Relaxed structures: P42/mnm ZnF2(110) on P-4m2 CdZnTe2(100) [zincblende (110)]

4 cells of ZnF2(110) on 3 of CdZnTe2(100), with [001] along [001]; the film is strained by +1.9% and +0.4% in the plane and −0.7% along its normal. The learned potential PET-MAD placed the film on the substrate, for up to three pairs of terminations. DFT then relaxed up to 6 Å on each side of the interface, with the rest of the substrate held and the rest of the film rigid, and the same atoms of each slab alone.

The interface (15 Cd, 96 F, 30 Te and 63 Zn atoms), relaxed in r2SCAN+rVV10:
204
Lattice="0 6.3806 0 -13.2915 0 0 0 0 56" pbc="T T F"
Te -8.863 1.645 7.393
Te -4.432 1.645 7.393
Te -0.002 1.645 7.393
Zn -11.079 2.778 8.182
Zn -6.649 2.778 8.182
Zn -2.219 2.778 8.182
Cd -13.29 0.088 9.737
Cd -8.86 0.088 9.737
Cd -4.429 0.088 9.737
Te -11.077 4.718 9.907
Te -6.646 4.718 9.907
Te -2.216 4.718 9.907
Te -8.861 1.727 12.062
Te -4.431 1.727 12.062
Te 0 1.727 12.062
Zn -11.076 3.19 12.062
Zn -6.646 3.19 12.062
Zn -2.215 3.19 12.062
Cd -8.861 0 14.277
Cd -4.431 0 14.277
Cd 0 0 14.277
Te -11.076 4.653 14.277
Te -6.646 4.653 14.277
Te -2.215 4.653 14.277
Te -8.861 1.727 16.493
Te -4.431 1.727 16.493
Te 0 1.727 16.493
Zn -11.076 3.19 16.493
Zn -6.646 3.19 16.493
Zn -2.215 3.19 16.493
Cd -8.861 0 18.708
Cd -4.431 0 18.708
Cd 0 0 18.708
Te -11.076 4.653 18.708
Te -6.646 4.653 18.708
Te -2.215 4.653 18.708
Te -8.861 1.727 20.923
Te -4.431 1.727 20.923
Te 0 1.727 20.923
Zn -11.076 3.19 20.923
Zn -6.646 3.19 20.923
Zn -2.215 3.19 20.923
Cd 0 6.286 23.045
Te -10.988 4.704 23.069
Te -2.304 4.704 23.069
Cd -8.762 0.073 23.209
Cd -4.529 0.073 23.209
Te -6.646 4.592 23.267
Te 0 1.865 25.064
Zn -11.011 3.228 25.257
Zn -2.28 3.228 25.258
Te -8.838 1.706 25.519
Te -4.453 1.706 25.519
Zn -6.646 3.218 25.624
Cd 0.001 6.081 26.639
Te -11.271 4.489 27.488
Te -2.02 4.489 27.488
Cd -9.032 6.078 27.495
Cd -4.258 6.078 27.495
Te -6.645 4.628 27.962
F -9.815 0.573 29.571
F -3.476 0.573 29.571
F -9.615 3.796 29.766
F -3.675 3.796 29.765
F -12.04 2.202 30.647
F -1.251 2.201 30.646
Zn -6.646 3.825 30.703
F -12.041 5.427 30.735
F -1.25 5.427 30.735
Zn -9.932 2.189 30.789
F -7.882 2.152 30.833
F -5.409 2.152 30.834
Zn -3.359 2.189 30.789
Zn 0 3.811 30.849
Zn 0 0.631 30.93
Zn -9.95 5.381 30.867
Zn -3.341 5.381 30.867
Zn -6.645 0.616 31.02
F -7.914 5.47 30.996
F -5.376 5.47 30.997
F -10.073 0.635 32.131
F -3.219 0.636 32.131
F -10.134 3.786 32.192
F -3.158 3.786 32.192
F -6.644 3.792 32.806
F 0.001 3.802 32.825
F 0 0.633 32.868
F -6.645 0.637 32.963
Zn -9.969 0.625 34.14
Zn -3.323 0.625 34.14
F -8.675 2.218 34.136
F -4.616 2.219 34.134
F -8.675 5.405 34.123
Zn -6.646 5.378 34.137
F -4.618 5.405 34.122
F -11.296 2.203 34.186
Zn -6.646 2.244 34.164
F -1.996 2.203 34.186
Zn 0 2.223 34.185
Zn -9.985 3.809 34.151
Zn -3.306 3.809 34.151
F -11.295 5.421 34.165
F -1.996 5.422 34.165
Zn 0 5.403 34.173
F -6.646 0.622 35.436
F 0 0.622 35.436
F -6.646 3.812 35.436
F 0 3.812 35.436
F -9.969 0.623 36.142
F -3.323 0.623 36.142
F -9.969 3.813 36.142
F -3.323 3.813 36.142
Zn -6.647 0.621 37.433
Zn -0.002 0.621 37.433
F -11.987 2.224 37.433
Zn -9.971 2.219 37.433
F -7.952 2.208 37.432
F -5.342 2.224 37.433
Zn -3.325 2.219 37.433
F -1.306 2.208 37.432
Zn -6.647 3.812 37.433
Zn -0.002 3.812 37.433
F -11.987 5.414 37.433
Zn -9.971 5.409 37.433
F -7.952 5.399 37.432
F -5.342 5.414 37.433
Zn -3.325 5.409 37.433
F -1.306 5.399 37.432
F -9.969 0.622 38.723
F -3.323 0.622 38.723
F -9.969 3.812 38.723
F -3.323 3.812 38.723
F -6.646 0.623 39.429
F 0 0.623 39.429
F -6.646 3.813 39.429
F 0 3.813 39.429
Zn -9.97 0.621 40.72
Zn -3.325 0.621 40.72
F -11.275 2.208 40.719
F -8.665 2.224 40.721
Zn -6.648 2.219 40.721
F -4.629 2.208 40.719
F -2.019 2.224 40.721
Zn -0.002 2.219 40.721
Zn -9.97 3.812 40.72
Zn -3.325 3.812 40.72
F -11.275 5.399 40.719
F -8.665 5.414 40.721
Zn -6.648 5.409 40.721
F -4.629 5.399 40.719
F -2.019 5.414 40.721
Zn -0.002 5.409 40.721
F -6.646 0.622 42.011
F 0 0.622 42.011
F -6.646 3.812 42.011
F 0 3.812 42.011
F -9.969 0.623 42.717
F -3.323 0.623 42.717
F -9.969 3.813 42.717
F -3.323 3.813 42.717
Zn -6.645 0.622 44.041
Zn 0.001 0.622 44.041
F -11.978 2.217 43.997
Zn -9.968 2.217 43.965
F -7.956 2.217 43.995
F -5.332 2.217 43.997
Zn -3.322 2.217 43.965
F -1.31 2.217 43.995
Zn -6.645 3.812 44.041
Zn 0.001 3.812 44.041
F -11.978 5.407 43.997
Zn -9.968 5.408 43.965
F -7.956 5.407 43.995
F -5.332 5.407 43.997
Zn -3.322 5.408 43.965
F -1.31 5.407 43.995
F -9.966 0.62 45.264
F -3.321 0.62 45.264
F -9.966 3.811 45.264
F -3.321 3.811 45.264
F -6.647 0.622 46.023
F -0.001 0.622 46.023
F -6.647 3.813 46.023
F -0.001 3.813 46.023
Zn -9.966 0.623 47.222
Zn -3.321 0.623 47.222
Zn -9.966 3.813 47.222
Zn -3.321 3.813 47.222
F -11.19 2.218 47.419
F -8.743 2.217 47.424
F -4.544 2.218 47.419
F -2.098 2.217 47.424
F -11.19 5.408 47.419
F -8.743 5.407 47.424
F -4.544 5.408 47.419
F -2.098 5.407 47.424
Zn -13.29 2.216 47.452
Zn -6.644 2.216 47.452
Zn -13.29 5.406 47.452
Zn -6.644 5.406 47.452
F -13.287 0.62 48.564
F -6.641 0.62 48.564
F -13.287 3.81 48.564
F -6.641 3.81 48.564

The strained slab of P42/mnm ZnF2(110) alone (96 F and 48 Zn atoms), relaxed in r2SCAN+rVV10:
144
Lattice="0 6.3806 0 -13.2915 0 0 0 0 32" pbc="T T F"
F -9.968 0.629 6.526
F -3.321 0.629 6.525
F -9.968 3.819 6.526
F -3.321 3.819 6.525
Zn -9.969 2.224 7.629
Zn -3.323 2.224 7.629
Zn -9.969 5.414 7.629
Zn -3.323 5.414 7.629
F -12.066 2.225 7.66
F -7.873 2.225 7.663
F -5.42 2.225 7.659
F -1.227 2.225 7.663
F -12.066 5.415 7.66
F -7.873 5.415 7.663
F -5.42 5.415 7.66
F -1.227 5.415 7.663
Zn -6.646 0.63 7.867
Zn 0 0.63 7.867
Zn -6.646 3.82 7.867
Zn 0 3.82 7.867
F -9.972 0.63 9.059
F -3.324 0.63 9.059
F -9.972 3.82 9.058
F -3.324 3.82 9.059
F -6.647 0.63 9.814
F -0.001 0.63 9.814
F -6.647 3.821 9.814
F -0.001 3.821 9.814
Zn -9.971 0.63 11.038
Zn -3.325 0.63 11.038
Zn -9.971 3.821 11.038
Zn -3.325 3.821 11.038
F -11.285 2.225 11.079
F -8.656 2.225 11.079
Zn -6.648 2.226 11.116
F -4.639 2.225 11.08
F -2.01 2.225 11.078
Zn -0.002 2.226 11.116
F -11.285 5.416 11.079
F -8.656 5.416 11.079
Zn -6.648 5.416 11.116
F -4.639 5.416 11.079
F -2.011 5.416 11.077
Zn -0.002 5.416 11.116
F -6.648 0.631 12.36
F -0.003 0.631 12.36
F -6.648 3.821 12.36
F -0.003 3.821 12.36
F -9.971 0.631 13.066
F -3.326 0.631 13.066
F -9.971 3.822 13.066
F -3.326 3.822 13.066
Zn -6.65 0.63 14.357
Zn -0.004 0.63 14.357
F -11.99 2.232 14.357
Zn -9.973 2.228 14.357
F -7.955 2.217 14.356
F -5.344 2.232 14.357
Zn -3.328 2.228 14.357
F -1.309 2.217 14.356
Zn -6.65 3.82 14.357
Zn -0.004 3.82 14.357
F -11.99 5.423 14.357
Zn -9.973 5.418 14.357
F -7.955 5.407 14.356
F -5.344 5.423 14.357
Zn -3.328 5.418 14.357
F -1.309 5.407 14.356
F -9.971 0.631 15.647
F -3.325 0.631 15.647
F -9.971 3.821 15.647
F -3.325 3.821 15.647
F -6.649 0.631 16.353
F -0.003 0.631 16.353
F -6.649 3.822 16.353
F -0.003 3.822 16.353
Zn -9.973 0.63 17.645
Zn -3.327 0.63 17.645
F -11.278 2.217 17.644
F -8.667 2.232 17.645
Zn -6.651 2.228 17.645
F -4.632 2.217 17.644
F -2.021 2.232 17.645
Zn -0.005 2.228 17.645
Zn -9.973 3.82 17.645
Zn -3.327 3.82 17.645
F -11.278 5.407 17.644
F -8.667 5.423 17.645
Zn -6.651 5.418 17.645
F -4.632 5.407 17.644
F -2.021 5.423 17.645
Zn -0.005 5.418 17.645
F -6.648 0.631 18.935
F -0.003 0.631 18.935
F -6.648 3.821 18.935
F -0.003 3.821 18.935
F -9.971 0.631 19.641
F -3.326 0.631 19.641
F -9.971 3.822 19.641
F -3.326 3.822 19.641
F -11.98 2.225 20.921
Zn -9.97 2.226 20.889
F -7.958 2.226 20.919
F -5.335 2.225 20.921
Zn -3.324 2.226 20.889
F -1.313 2.226 20.919
F -11.98 5.416 20.921
Zn -9.97 5.416 20.889
F -7.958 5.416 20.919
F -5.335 5.416 20.921
Zn -3.324 5.416 20.889
F -1.313 5.416 20.919
Zn -6.647 0.631 20.965
Zn -0.002 0.631 20.965
Zn -6.647 3.821 20.965
Zn -0.002 3.821 20.965
F -9.969 0.629 22.188
F -3.323 0.629 22.188
F -9.969 3.82 22.188
F -3.323 3.82 22.188
F -6.65 0.631 22.947
F -0.004 0.631 22.947
F -6.65 3.821 22.947
F -0.004 3.821 22.947
Zn -9.969 0.631 24.146
Zn -3.323 0.631 24.146
Zn -9.969 3.822 24.146
Zn -3.323 3.822 24.146
F -11.193 2.227 24.343
F -8.746 2.225 24.348
F -4.547 2.227 24.343
F -2.1 2.225 24.348
F -11.193 5.417 24.343
F -8.746 5.416 24.348
F -4.547 5.417 24.343
F -2.1 5.416 24.348
Zn -6.647 2.224 24.376
Zn -0.001 2.224 24.376
Zn -6.647 5.415 24.376
Zn -0.001 5.415 24.376
F -13.289 0.628 25.488
F -6.644 0.628 25.488
F -13.289 3.819 25.488
F -6.644 3.819 25.488

The interface (15 Cd, 96 F, 30 Te and 63 Zn atoms), relaxed in r2SCAN+rVV10:
204
Lattice="0 6.3806 0 -13.2915 0 0 0 0 56" pbc="T T F"
Te -11.08 4.465 7.512
Te -6.65 4.465 7.512
Te -2.219 4.465 7.512
Cd -8.865 5.92 8.231
Cd -4.434 5.92 8.231
Cd -0.004 5.92 8.231
Zn -11.079 3.23 9.818
Zn -6.648 3.23 9.818
Zn -2.218 3.23 9.818
Te -8.864 1.747 9.877
Te -4.434 1.747 9.877
Te -0.003 1.747 9.877
Cd -8.861 0 12.081
Cd -4.431 0 12.081
Cd 0 0 12.081
Te -11.076 4.653 12.081
Te -6.646 4.653 12.081
Te -2.215 4.653 12.081
Te -8.861 1.727 14.297
Te -4.431 1.727 14.297
Te 0 1.727 14.297
Zn -11.076 3.19 14.297
Zn -6.646 3.19 14.297
Zn -2.215 3.19 14.297
Cd -8.861 0 16.512
Cd -4.431 0 16.512
Cd 0 0 16.512
Te -11.076 4.653 16.512
Te -6.646 4.653 16.512
Te -2.215 4.653 16.512
Te -8.861 1.727 18.727
Te -4.431 1.727 18.727
Te 0 1.727 18.727
Zn -11.076 3.19 18.727
Zn -6.646 3.19 18.727
Zn -2.215 3.19 18.727
Cd -8.861 0 20.942
Cd -4.431 0 20.942
Cd 0 0 20.942
Te -11.076 4.653 20.942
Te -6.646 4.653 20.942
Te -2.215 4.653 20.942
Te -8.926 1.745 23.131
Te -4.378 1.747 23.128
Zn -6.653 3.104 23.057
Zn -11.146 3.222 23.201
Zn -2.158 3.221 23.201
Te -0.006 1.652 23.284
Te -6.658 4.84 25.025
Cd -8.987 6.378 25.338
Cd -4.326 6.376 25.329
Te -11.145 4.621 25.5
Te -2.169 4.621 25.498
Cd -0.012 0.084 25.693
Zn -6.661 2.893 26.619
Te -8.63 1.599 27.561
Te -4.691 1.595 27.552
Zn -10.872 2.939 27.563
Zn -2.457 2.941 27.56
Te -0.02 1.755 28.029
F -10.287 3.804 29.404
F -3.06 3.806 29.403
F -10.396 0.657 29.638
F -2.945 0.654 29.64
F -7.938 5.456 30.498
F -5.415 5.457 30.497
Zn -0.032 0.704 30.62
Zn -6.678 0.699 30.71
F -7.94 2.324 30.689
F -5.415 2.321 30.679
F -12.091 5.403 30.744
Zn -10.055 5.437 30.664
Zn -3.298 5.436 30.665
Zn -10.027 2.237 30.76
Zn -3.326 2.236 30.755
Zn -6.675 3.902 30.819
F -1.261 5.401 30.75
Zn -0.029 3.855 30.907
F -12.033 2.339 30.997
F -1.318 2.34 30.994
F -9.882 3.898 31.984
F -3.477 3.895 31.982
F -9.831 0.641 32.066
F -3.525 0.643 32.065
F -6.678 0.666 32.693
F -0.032 0.652 32.708
F -6.677 3.901 32.755
F -0.03 3.898 32.854
Zn -9.986 0.68 34.029
Zn -3.371 0.681 34.028
F -11.289 2.28 33.999
F -8.675 2.295 34.03
Zn -6.679 2.275 34.041
F -4.683 2.294 34.03
F -2.068 2.28 33.999
Zn -0.033 2.252 34.009
Zn -9.999 3.879 34.012
Zn -3.359 3.878 34.012
F -11.288 5.468 34.011
F -2.07 5.467 34.009
F -8.676 5.455 34.066
Zn -6.679 5.48 34.067
F -4.68 5.456 34.063
Zn -0.033 5.494 34.053
F -6.679 0.686 35.313
F -0.033 0.686 35.313
F -6.679 3.876 35.313
F -0.033 3.876 35.313
F -10.002 0.686 36.019
F -3.356 0.686 36.019
F -10.002 3.877 36.019
F -3.356 3.877 36.019
Zn -6.68 0.685 37.311
Zn -0.035 0.685 37.311
F -12.02 2.288 37.311
Zn -10.004 2.283 37.311
F -7.985 2.272 37.31
F -5.375 2.288 37.311
Zn -3.358 2.283 37.311
F -1.339 2.272 37.31
Zn -6.68 3.875 37.311
Zn -0.035 3.875 37.311
F -12.02 5.478 37.311
Zn -10.004 5.473 37.311
F -7.985 5.463 37.31
F -5.375 5.478 37.311
Zn -3.358 5.473 37.311
F -1.339 5.463 37.31
F -10.002 0.686 38.601
F -3.356 0.686 38.601
F -10.002 3.876 38.601
F -3.356 3.876 38.601
F -6.679 0.686 39.307
F -0.033 0.686 39.307
F -6.679 3.877 39.307
F -0.033 3.877 39.307
Zn -10.003 0.685 40.598
Zn -3.358 0.685 40.598
F -11.308 2.272 40.597
F -8.698 2.288 40.599
Zn -6.681 2.283 40.599
F -4.662 2.272 40.597
F -2.052 2.288 40.599
Zn -0.035 2.283 40.599
Zn -10.003 3.875 40.598
Zn -3.358 3.875 40.598
F -11.308 5.463 40.597
F -8.698 5.478 40.599
Zn -6.681 5.473 40.599
F -4.662 5.463 40.597
F -2.052 5.478 40.599
Zn -0.035 5.473 40.599
F -6.679 0.686 41.889
F -0.033 0.686 41.889
F -6.679 3.876 41.889
F -0.033 3.876 41.889
F -10.002 0.686 42.595
F -3.356 0.686 42.595
F -10.002 3.877 42.595
F -3.356 3.877 42.595
Zn -10 2.281 43.843
Zn -3.355 2.281 43.843
Zn -10 5.471 43.843
Zn -3.355 5.471 43.843
Zn -6.678 0.686 43.919
Zn -0.032 0.686 43.919
F -12.011 2.28 43.875
F -7.989 2.281 43.873
F -5.365 2.28 43.875
F -1.343 2.281 43.873
Zn -6.678 3.876 43.919
Zn -0.032 3.876 43.919
F -12.011 5.471 43.875
F -7.989 5.471 43.873
F -5.365 5.471 43.875
F -1.343 5.471 43.873
F -9.999 0.684 45.142
F -3.353 0.684 45.142
F -9.999 3.874 45.142
F -3.353 3.874 45.142
F -6.68 0.686 45.901
F -0.034 0.686 45.901
F -6.68 3.876 45.901
F -0.034 3.876 45.901
Zn -9.999 0.686 47.1
Zn -3.353 0.686 47.1
Zn -9.999 3.877 47.1
Zn -3.353 3.877 47.1
F -11.223 2.281 47.297
F -8.776 2.28 47.301
Zn -6.677 2.279 47.33
F -4.577 2.281 47.297
F -2.131 2.28 47.301
Zn -0.031 2.279 47.33
F -11.223 5.472 47.297
F -8.776 5.471 47.301
Zn -6.677 5.47 47.33
F -4.577 5.472 47.297
F -2.131 5.471 47.301
Zn -0.031 5.47 47.33
F -6.674 0.683 48.442
F -0.028 0.683 48.442
F -6.674 3.874 48.442
F -0.028 3.874 48.442
